Relaxed structures: Fm-3m Al(111) on Pmn21 Cu2HgSiS4(010)

14 cells of Al(111) on 2 of Cu2HgSiS4(010), with [2-31] along [100]; the film is strained by +1.9% and −3.0% in the plane and +0.8% along its normal. The learned potential PET-MAD placed the film on the substrate, for up to three pairs of terminations. DFT then relaxed up to 6 Å on each side of the interface, with the rest of the substrate held and the rest of the film rigid, and the same atoms of each slab alone.

The interface (Al84Cu32Hg16S64Si16), relaxed in r2SCAN+rVV10:
212
Lattice="0 7.58 0 -12.498 0 0 0 0 51.2" pbc="T T F"
S -7.129 1.705 6.811
S -0.88 1.705 6.811
S -7.134 5.898 6.803
S -0.885 5.898 6.803
S -10.461 0.006 7.442
S -4.212 0.006 7.442
Cu -9.2 1.817 7.575
Cu -2.951 1.817 7.575
Cu -9.204 5.772 7.569
Cu -2.955 5.772 7.569
Si -6.332 0.009 7.813
Si -0.083 0.009 7.813
Hg -6.313 3.809 7.989
Hg -0.064 3.809 7.989
S -9.999 3.794 8.205
S -3.75 3.794 8.205
Hg -9.321 0.004 9.9
S -6.771 0.001 9.937
Hg -3.072 0.004 9.9
S -0.522 0.001 9.937
Si -9.4 3.795 10.263
Si -3.151 3.795 10.263
S -7.271 3.791 10.421
S -1.022 3.791 10.421
Cu -12.497 1.874 11.12
Cu -6.248 1.874 11.12
Cu -12.494 5.706 11.117
Cu -6.245 5.706 11.117
S -10.223 2.069 11.23
S -3.973 2.069 11.23
S -10.219 5.523 11.229
S -3.97 5.523 11.229
S -7.096 1.689 13.255
S -0.847 1.689 13.255
S -7.096 5.891 13.255
S -0.847 5.891 13.255
Cu -9.366 1.909 13.351
Cu -3.117 1.909 13.351
Cu -9.366 5.671 13.351
Cu -3.117 5.671 13.351
S -10.392 0 14.082
S -4.143 0 14.082
Si -6.273 0 14.28
Si -0.024 0 14.28
Hg -12.456 3.79 14.463
S -9.921 3.79 14.533
Hg -6.207 3.79 14.463
S -3.671 3.79 14.533
Hg -9.332 0 16.43
S -6.796 0 16.361
Hg -3.083 0 16.43
S -0.547 0 16.361
Si -9.398 3.79 16.614
Si -3.149 3.79 16.614
S -7.268 3.79 16.812
S -1.019 3.79 16.812
Cu -12.49 1.881 17.543
Cu -6.241 1.881 17.543
Cu -12.49 5.699 17.543
Cu -6.241 5.699 17.543
S -10.221 2.101 17.639
S -3.972 2.101 17.639
S -10.221 5.479 17.639
S -3.972 5.479 17.639
S -7.096 1.689 19.674
S -0.847 1.689 19.674
S -7.096 5.891 19.674
S -0.847 5.891 19.674
Cu -9.366 1.909 19.771
Cu -3.117 1.909 19.771
Cu -9.366 5.671 19.771
Cu -3.117 5.671 19.771
S -10.392 0 20.502
S -4.143 0 20.502
Si -6.273 0 20.699
Si -0.024 0 20.699
Hg -12.456 3.79 20.883
Hg -6.207 3.79 20.883
S -9.921 3.79 20.953
S -3.671 3.79 20.953
S -6.796 0 22.781
S -0.547 0 22.781
Hg -9.332 0 22.85
Hg -3.083 0 22.85
Si -9.398 3.79 23.034
Si -3.149 3.79 23.034
S -7.268 3.79 23.231
S -1.019 3.79 23.231
Cu -12.49 1.881 23.962
Cu -6.241 1.881 23.962
Cu -12.49 5.699 23.962
Cu -6.241 5.699 23.962
S -10.221 2.101 24.059
S -3.972 2.101 24.059
S -10.221 5.479 24.059
S -3.972 5.479 24.059
S -7.063 1.671 26.117
S -0.817 1.671 26.115
S -7.074 5.875 26.094
S -0.808 5.903 26.122
Cu -9.319 1.874 26.166
Cu -3.076 1.88 26.163
Cu -9.337 5.698 26.162
Cu -3.07 5.694 26.168
S -10.371 7.576 26.908
S -4.134 7.577 26.875
Si -6.255 7.552 27.144
Si -12.493 0.003 27.189
S -3.649 3.784 27.245
Hg -12.443 3.787 27.306
S -9.894 3.786 27.253
Hg -6.188 3.796 27.335
Hg -9.258 0.27 29.207
S -6.791 7.447 29.248
Hg -2.959 7.476 29.16
Si -3.196 3.778 29.332
Si -9.39 3.867 29.32
S -0.48 7.56 29.307
S -1.057 3.719 29.626
S -7.271 3.696 29.662
S -4.084 2.025 30.182
S -10.255 5.609 30.186
S -4.069 5.465 30.285
S -10.312 2.252 30.385
Cu -6.374 1.669 30.735
Cu -0.008 5.472 30.762
Cu -0.171 1.902 30.899
Cu -6.41 5.543 30.88
Al -4.428 1.943 32.672
Al -10.682 5.643 32.712
Al -6.22 7.37 32.702
Al -1.738 1.38 32.843
Al -9.785 2.959 32.831
Al -11.59 0.76 32.918
Al -7.132 2.446 32.926
Al -12.48 3.57 32.866
Al -7.982 5.157 32.859
Al -0.912 6.224 32.904
Al -8.927 0.234 32.983
Al -2.668 4.057 33.033
Al -5.317 4.605 32.968
Al -3.539 6.843 32.95
Al -0.604 0.273 35.18
Al -3.292 0.804 35.217
Al -5.952 1.343 35.154
Al -8.633 1.879 35.23
Al -11.309 2.42 35.188
Al -1.466 2.941 35.231
Al -6.851 4.071 35.213
Al -9.541 4.57 35.208
Al -12.201 5.141 35.191
Al -5.075 6.231 35.199
Al -7.717 6.738 35.197
Al -10.42 7.27 35.248
Al -4.172 3.487 35.26
Al -2.389 5.672 35.257
Al -4.796 0.229 37.53
Al -7.474 0.77 37.53
Al -10.152 1.312 37.53
Al -0.333 1.853 37.53
Al -3.011 2.394 37.53
Al -5.689 2.936 37.53
Al -8.367 3.477 37.53
Al -11.045 4.019 37.53
Al -1.225 4.56 37.53
Al -3.903 5.102 37.53
Al -6.581 5.643 37.53
Al -9.26 6.185 37.53
Al -11.938 6.726 37.53
Al -2.118 7.267 37.53
Al -8.962 0.229 39.844
Al -11.64 0.77 39.844
Al -1.82 1.312 39.844
Al -4.498 1.853 39.844
Al -7.177 2.394 39.844
Al -9.855 2.936 39.844
Al -0.035 3.477 39.844
Al -2.713 4.019 39.844
Al -5.391 4.56 39.844
Al -8.069 5.102 39.844
Al -10.747 5.643 39.844
Al -0.928 6.185 39.844
Al -3.606 6.726 39.844
Al -6.284 7.267 39.844
Al -0.652 0.195 42.15
Al -3.33 0.736 42.15
Al -6.008 1.278 42.15
Al -8.686 1.819 42.15
Al -11.364 2.361 42.15
Al -1.544 2.902 42.15
Al -4.223 3.443 42.15
Al -6.901 3.985 42.15
Al -9.579 4.526 42.15
Al -12.257 5.068 42.15
Al -2.437 5.609 42.15
Al -5.115 6.151 42.15
Al -7.793 6.692 42.15
Al -10.472 7.233 42.15
Al -4.825 0.168 44.479
Al -7.503 0.71 44.479
Al -10.181 1.251 44.479
Al -0.361 1.793 44.479
Al -3.039 2.334 44.479
Al -5.718 2.876 44.479
Al -8.396 3.417 44.479
Al -11.074 3.958 44.479
Al -1.254 4.5 44.479
Al -3.932 5.041 44.479
Al -6.61 5.583 44.479
Al -9.288 6.124 44.479
Al -11.967 6.665 44.479
Al -2.147 7.207 44.479

The strained slab of Fm-3m Al(111) alone (Al84), relaxed in r2SCAN+rVV10:
84
Lattice="0 7.58 0 -12.498 0 0 0 0 25.6" pbc="T T F"
Al -8.857 0.286 6.977
Al -11.535 0.828 6.977
Al -1.715 1.369 6.977
Al -4.393 1.91 6.977
Al -7.071 2.452 6.977
Al -9.749 2.993 6.977
Al -12.428 3.535 6.977
Al -2.608 4.076 6.977
Al -5.286 4.617 6.977
Al -7.964 5.159 6.978
Al -10.642 5.7 6.977
Al -0.822 6.242 6.977
Al -3.5 6.783 6.977
Al -6.179 7.324 6.978
Al -0.57 0.255 9.322
Al -3.248 0.796 9.322
Al -5.927 1.338 9.322
Al -8.605 1.879 9.322
Al -11.283 2.42 9.322
Al -1.463 2.962 9.322
Al -4.141 3.503 9.322
Al -6.819 4.045 9.322
Al -9.497 4.586 9.322
Al -12.175 5.128 9.322
Al -2.356 5.669 9.322
Al -5.034 6.21 9.322
Al -7.712 6.752 9.322
Al -10.39 7.293 9.322
Al -4.759 0.231 11.642
Al -7.438 0.772 11.642
Al -10.116 1.314 11.642
Al -0.296 1.855 11.642
Al -2.974 2.397 11.642
Al -5.652 2.938 11.642
Al -8.33 3.48 11.642
Al -11.008 4.021 11.642
Al -1.189 4.563 11.642
Al -3.867 5.104 11.642
Al -6.545 5.645 11.642
Al -9.223 6.187 11.642
Al -11.901 6.728 11.642
Al -2.081 7.27 11.642
Al -8.925 0.231 13.956
Al -11.604 0.772 13.956
Al -1.784 1.314 13.956
Al -4.462 1.855 13.956
Al -7.14 2.397 13.956
Al -9.818 2.938 13.956
Al -12.496 3.48 13.956
Al -2.676 4.021 13.956
Al -5.355 4.563 13.956
Al -8.033 5.104 13.956
Al -10.711 5.645 13.956
Al -0.891 6.187 13.956
Al -3.569 6.728 13.956
Al -6.247 7.27 13.956
Al -0.615 0.197 16.262
Al -3.293 0.739 16.262
Al -5.971 1.28 16.262
Al -8.65 1.821 16.262
Al -11.328 2.363 16.262
Al -1.508 2.904 16.262
Al -4.186 3.446 16.262
Al -6.864 3.987 16.262
Al -9.542 4.529 16.262
Al -12.22 5.07 16.262
Al -2.401 5.611 16.262
Al -5.079 6.153 16.262
Al -7.757 6.694 16.262
Al -10.435 7.236 16.262
Al -4.788 0.171 18.591
Al -7.466 0.712 18.591
Al -10.145 1.254 18.591
Al -0.325 1.795 18.591
Al -3.003 2.336 18.591
Al -5.681 2.878 18.591
Al -8.359 3.419 18.591
Al -11.037 3.961 18.591
Al -1.218 4.502 18.591
Al -3.896 5.043 18.591
Al -6.574 5.585 18.591
Al -9.252 6.126 18.591
Al -11.93 6.668 18.591
Al -2.11 7.209 18.591
